Relaxed surfaces of HO5ClCd2Hg2Ca (C2/m)

Miller indices refer to the conventional cell with roughly a = 35.6 Å, b = 3.5 Å, c = 6.1 Å, beta = 90.3°. A slab's termination, or an adsorbate's site, needn't be the most stable one. Unless it was free, the lattice is the bulk crystal's, which may come from another functional.

A (100) slab (2 Ca, 4 Cd, 2 Cl, 2 H, 4 Hg and 10 O atoms), relaxed in r2SCAN+rVV10:
24
Lattice="3.545 0 0 0 6.116 0 0 0 31.2324" pbc="T T F"
H 0 1.551 7.448
Cl 1.773 4.56 7.77
O 0 1.521 8.41
Cd 1.773 0.52 9.397
Cd 0 3.528 9.436
O 0 5.567 10.499
O 1.773 2.556 10.554
Hg 1.773 2.51 12.52
Hg 0 5.553 12.474
O 0 5.537 14.441
O 1.773 2.466 14.481
Ca 0 1.452 15.626
Ca 1.773 4.521 15.606
O 1.773 0.435 16.792
O 0 3.506 16.751
Hg 0 3.462 18.712
Hg 1.773 0.419 18.759
O 1.773 0.405 20.733
O 0 3.416 20.679
Cd 1.773 2.444 21.796
Cd 0 5.452 21.836
O 1.773 4.451 22.822
Cl 0 1.412 23.463
H 1.773 4.421 23.784

A (100) slab (4 Ca, 8 Cd, 4 Cl, 4 H, 8 Hg and 20 O atoms), relaxed in r2SCAN+rVV10 with the first 26 atoms held:
48
Lattice="3.545 0 0 0 6.116 0 0 0 49.0343" pbc="T T F"
Ca 0 1.448 15.633
Ca 1.773 4.524 15.599
O 0 3.511 16.737
O 1.773 0.43 16.802
Hg 0 3.469 18.68
Hg 1.773 0.423 18.755
O 0 3.419 20.629
O 1.773 0.422 20.713
Cd 1.773 2.461 21.743
Cd 0 5.442 21.831
O 1.773 4.445 22.761
Cl 0 1.417 23.424
H 1.773 4.417 23.722
H 1.773 1.412 25.312
Cl 0 4.411 25.61
O 1.773 1.384 26.273
Cd 0 0.387 27.203
Cd 1.773 3.367 27.291
O 1.773 5.406 28.321
O 0 2.41 28.405
Hg 1.773 5.406 30.28
Hg 0 2.36 30.354
O 1.773 5.398 32.232
O 0 2.317 32.297
Ca 1.773 1.304 33.435
Ca 0 4.38 33.401
H 0 1.547 7.45
Cl 1.773 4.561 7.771
O 0 1.521 8.412
Cd 1.773 0.521 9.399
Cd 0 3.528 9.436
O 0 5.567 10.499
O 1.773 2.557 10.556
Hg 1.773 2.508 12.523
Hg 0 5.556 12.472
O 0 5.541 14.439
O 1.773 2.462 14.484
O 0 0.287 34.595
O 1.773 3.367 34.55
Hg 1.773 3.32 36.511
Hg 0 0.273 36.562
O 0 0.261 38.536
O 1.773 3.271 38.478
Cd 0 2.3 39.599
Cd 1.773 5.307 39.635
O 0 4.307 40.623
Cl 1.773 1.267 41.264
H 0 4.281 41.585
